Relaxed structures: Fm-3m RbH(100) on Fd-3m Si(110)

6 cells of RbH(100) on 5 of Si(110), with [01-3] along [1-11]; the film is strained by +1.9% and −4.0% in the plane and +0.3% along its normal. The learned potential PET-MAD placed the film on the substrate, for up to three pairs of terminations. DFT then relaxed up to 6 Å on each side of the interface, with the rest of the substrate held and the rest of the film rigid, and the same atoms of each slab alone.

The interface (52 H, 42 Rb and 120 Si atoms), relaxed in r2SCAN+rVV10:
214
Lattice="-7.6806 5.431 0 -3.8403 -10.862 0 0 0 57.6" pbc="T T F"
H -3.832 -8.639 6.878
H -9.589 -6.282 6.877
H -5.749 -6.282 6.877
H -7.672 -3.208 6.878
H -3.832 -3.208 6.878
H -9.589 -0.851 6.877
H -5.749 -0.851 6.877
H -1.909 -0.851 6.877
H -7.672 2.223 6.878
H -3.832 2.223 6.878
Si -3.832 -9.507 8.094
Si -9.593 -5.411 8.093
Si -5.753 -5.411 8.093
Si -1.913 -5.411 8.093
Si -7.672 -4.076 8.094
Si -3.832 -4.076 8.094
Si -5.753 0.02 8.093
Si -1.913 0.02 8.093
Si -7.672 1.355 8.094
Si -3.832 1.355 8.094
Si -7.675 -8.139 9.994
Si -3.834 -8.139 9.994
Si -9.594 -6.785 9.992
Si -5.754 -6.785 9.992
Si -7.675 -2.708 9.994
Si -3.834 -2.708 9.994
Si -9.594 -1.354 9.992
Si -5.754 -1.354 9.992
Si -1.913 -1.354 9.992
Si -7.675 2.723 9.994
Si -3.836 -9.503 11.906
Si -9.598 -5.427 11.907
Si -5.758 -5.427 11.907
Si -1.918 -5.427 11.907
Si -7.677 -4.072 11.906
Si -3.836 -4.072 11.906
Si -5.758 0.004 11.907
Si -1.918 0.004 11.907
Si -7.677 1.359 11.906
Si -3.836 1.359 11.906
Si -3.84 -8.147 13.821
Si -5.76 -6.789 13.821
Si -7.681 -2.716 13.821
Si -3.84 -2.716 13.821
Si -9.601 -1.358 13.821
Si -5.76 -1.358 13.821
Si -1.92 -1.358 13.821
Si -7.681 2.716 13.821
Si -3.84 2.716 13.821
Si -5.76 4.073 13.821
Si -3.84 -9.504 15.741
Si -9.601 -5.431 15.741
Si -5.76 -5.431 15.741
Si -1.92 -5.431 15.741
Si -7.681 -4.073 15.741
Si -3.84 -4.073 15.741
Si -5.76 0 15.741
Si -1.92 0 15.741
Si -7.681 1.358 15.741
Si -3.84 1.358 15.741
Si -3.84 -8.147 17.661
Si -5.76 -6.789 17.661
Si -7.681 -2.716 17.661
Si -3.84 -2.716 17.661
Si -9.601 -1.358 17.661
Si -5.76 -1.358 17.661
Si -1.92 -1.358 17.661
Si -7.681 2.716 17.661
Si -3.84 2.715 17.661
Si -5.76 4.073 17.661
Si -3.84 -9.504 19.581
Si -9.601 -5.431 19.581
Si -5.76 -5.431 19.581
Si -1.92 -5.431 19.581
Si -7.681 -4.073 19.581
Si -3.84 -4.073 19.581
Si -5.76 0 19.581
Si -1.92 0 19.581
Si -7.681 1.358 19.581
Si -3.84 1.358 19.581
Si -3.84 -8.147 21.501
Si -5.76 -6.789 21.501
Si -7.681 -2.716 21.501
Si -3.84 -2.716 21.501
Si -9.601 -1.358 21.501
Si -5.76 -1.358 21.501
Si -1.92 -1.358 21.501
Si -7.681 2.716 21.501
Si -3.84 2.715 21.501
Si -5.76 4.073 21.501
Si -3.84 -9.504 23.421
Si -9.601 -5.431 23.421
Si -5.76 -5.431 23.421
Si -1.92 -5.431 23.421
Si -7.681 -4.073 23.421
Si -3.84 -4.073 23.421
Si -5.76 0 23.421
Si -1.92 0 23.421
Si -7.681 1.358 23.421
Si -3.84 1.358 23.421
Si -3.84 -8.114 25.324
Si -3.853 -2.704 25.337
Si -1.904 -1.377 25.331
Si -9.596 -6.776 25.368
Si -5.78 -6.789 25.358
Si -7.687 -2.718 25.354
Si -9.593 -1.324 25.375
Si -5.773 -1.343 25.367
Si -7.665 2.706 25.365
Si -3.847 2.688 25.368
Si -3.868 -4.115 27.236
Si -3.85 -9.46 27.267
Si -5.771 -5.508 27.333
Si -9.618 -5.369 27.297
Si -7.648 -4.086 27.306
Si -9.593 0.016 27.33
Si -1.88 -0.012 27.263
Si -3.842 1.256 27.275
Si -7.681 1.422 27.346
Si -5.805 -0.058 27.353
Si -3.842 -7.645 28.708
Si -7.563 -7.856 28.786
Si -3.939 -2.416 28.805
Si -7.655 -2.262 28.763
Si -1.755 -1.747 28.809
Si -5.868 3.737 28.814
Si -9.587 -1.119 29.428
Si -5.749 -6.558 29.488
Si -5.762 -1.124 29.524
Si -7.636 2.391 29.552
Rb -3.93 1.204 32.406
Rb -5.786 -4.189 32.484
Rb -3.853 -7.744 32.628
Rb -9.618 -5.997 32.556
Rb -7.743 -0.472 32.58
H -1.004 0.355 32.606
H -8.638 -3.275 32.678
Rb -1.954 -2.404 32.69
H -6.773 -6.954 32.788
H -4.821 -1.502 32.798
H -2.956 -5.052 32.906
H -6.725 2.199 32.883
Rb -8.659 -3.271 35.643
Rb -1.005 0.349 35.628
H -3.868 -7.814 35.671
Rb -6.769 -6.913 35.659
H -9.647 -5.974 35.655
Rb -2.931 -5.081 35.731
H -5.813 -4.195 35.687
H -1.944 -2.365 35.703
Rb -4.849 -1.477 35.672
H -7.721 -0.556 35.693
H -3.862 1.223 35.673
Rb -6.726 2.149 35.716
Rb -3.876 -7.806 38.665
H -6.757 -6.901 38.665
Rb -9.637 -5.996 38.665
H -2.916 -5.091 38.665
Rb -5.796 -4.186 38.665
H -8.677 -3.28 38.665
Rb -1.956 -2.375 38.665
H -4.836 -1.47 38.665
Rb -7.717 -0.565 38.665
H -0.996 0.34 38.665
Rb -3.876 1.245 38.665
H -6.757 2.151 38.665
H -3.876 -7.806 41.655
Rb -6.757 -6.901 41.655
H -9.637 -5.996 41.655
Rb -2.916 -5.091 41.655
H -5.796 -4.186 41.655
Rb -8.677 -3.28 41.655
H -1.956 -2.375 41.655
Rb -4.836 -1.47 41.655
H -7.717 -0.565 41.655
Rb -0.996 0.34 41.655
H -3.876 1.245 41.655
Rb -6.757 2.151 41.655
Rb -3.876 -7.806 44.645
H -6.757 -6.901 44.645
Rb -9.637 -5.996 44.645
H -2.916 -5.091 44.645
Rb -5.796 -4.186 44.645
H -8.677 -3.28 44.645
Rb -1.956 -2.375 44.645
H -4.836 -1.47 44.645
Rb -7.717 -0.565 44.645
H -0.996 0.34 44.645
Rb -3.876 1.245 44.645
H -6.757 2.151 44.645
H -3.878 -7.803 47.646
Rb -6.747 -6.894 47.631
H -9.638 -5.992 47.646
Rb -2.907 -5.083 47.631
H -5.798 -4.182 47.646
Rb -8.667 -3.273 47.631
H -1.958 -2.372 47.646
Rb -4.827 -1.463 47.631
H -7.718 -0.561 47.646
Rb -0.986 0.348 47.631
H -3.878 1.249 47.646
Rb -6.747 2.158 47.631
H -6.764 -6.905 50.542
H -2.924 -5.095 50.542
H -8.684 -3.285 50.542
H -4.844 -1.474 50.542
H -1.003 0.336 50.542
H -6.764 2.146 50.542
Rb -3.878 -7.808 50.621
Rb -9.639 -5.998 50.621
Rb -5.799 -4.188 50.621
Rb -1.958 -2.377 50.621
Rb -7.719 -0.567 50.621
Rb -3.878 1.244 50.621

The strained slab of Fm-3m RbH(100) alone (42 H and 42 Rb atoms), relaxed in r2SCAN+rVV10:
84
Lattice="-7.6806 5.431 0 -3.8403 -10.862 0 0 0 32" pbc="T T F"
Rb -3.903 -7.831 7.034
Rb -9.655 -6.02 7.048
Rb -5.822 -4.207 7.032
Rb -1.984 -2.398 7.035
Rb -3.908 1.218 7.045
H -6.785 -6.927 7.123
H -2.961 -5.118 7.118
H -8.705 -3.303 7.125
H -4.87 -1.495 7.129
Rb -7.747 -0.588 7.054
H -1.024 0.311 7.126
H -6.791 2.125 7.125
H -3.891 -7.824 10.023
Rb -6.76 -6.917 10.037
H -9.646 -6.008 10.021
Rb -2.937 -5.103 10.042
H -5.816 -4.198 10.022
Rb -8.682 -3.291 10.043
H -1.969 -2.389 10.023
Rb -4.841 -1.476 10.044
H -7.734 -0.572 10.024
Rb -1 0.324 10.046
H -3.892 1.232 10.016
Rb -6.768 2.141 10.048
Rb -3.882 -7.817 13.013
H -6.762 -6.912 13.013
Rb -9.642 -6.007 13.013
H -2.922 -5.102 13.013
Rb -5.802 -4.197 13.013
H -8.682 -3.292 13.013
Rb -1.962 -2.386 13.013
H -4.842 -1.481 13.013
Rb -7.722 -0.576 13.013
H -1.002 0.329 13.013
Rb -3.882 1.234 13.013
H -6.762 2.139 13.013
H -3.882 -7.817 16.003
Rb -6.762 -6.912 16.003
H -9.642 -6.007 16.003
Rb -2.922 -5.102 16.003
H -5.802 -4.197 16.003
Rb -8.682 -3.292 16.003
H -1.962 -2.386 16.003
Rb -4.842 -1.481 16.003
H -7.722 -0.576 16.003
Rb -1.002 0.329 16.003
H -3.882 1.234 16.003
Rb -6.762 2.139 16.003
Rb -3.882 -7.817 18.992
H -6.762 -6.912 18.992
Rb -9.642 -6.007 18.992
H -2.922 -5.102 18.992
Rb -5.802 -4.197 18.992
H -8.682 -3.292 18.992
Rb -1.962 -2.386 18.992
H -4.842 -1.481 18.992
Rb -7.722 -0.576 18.992
H -1.002 0.329 18.992
Rb -3.882 1.234 18.992
H -6.762 2.139 18.992
H -3.883 -7.814 21.993
Rb -6.752 -6.905 21.979
H -9.644 -6.003 21.993
Rb -2.912 -5.095 21.979
H -5.804 -4.193 21.993
Rb -8.672 -3.284 21.979
H -1.963 -2.383 21.993
Rb -4.832 -1.474 21.979
H -7.724 -0.572 21.993
Rb -0.992 0.336 21.979
H -3.883 1.238 21.993
Rb -6.752 2.147 21.979
H -6.769 -6.916 24.89
H -2.929 -5.106 24.89
H -8.69 -3.296 24.89
H -4.849 -1.485 24.89
H -1.009 0.325 24.89
H -6.769 2.135 24.89
Rb -3.884 -7.819 24.968
Rb -9.644 -6.009 24.968
Rb -5.804 -4.199 24.968
Rb -1.964 -2.388 24.968
Rb -7.724 -0.578 24.968
Rb -3.884 1.232 24.968
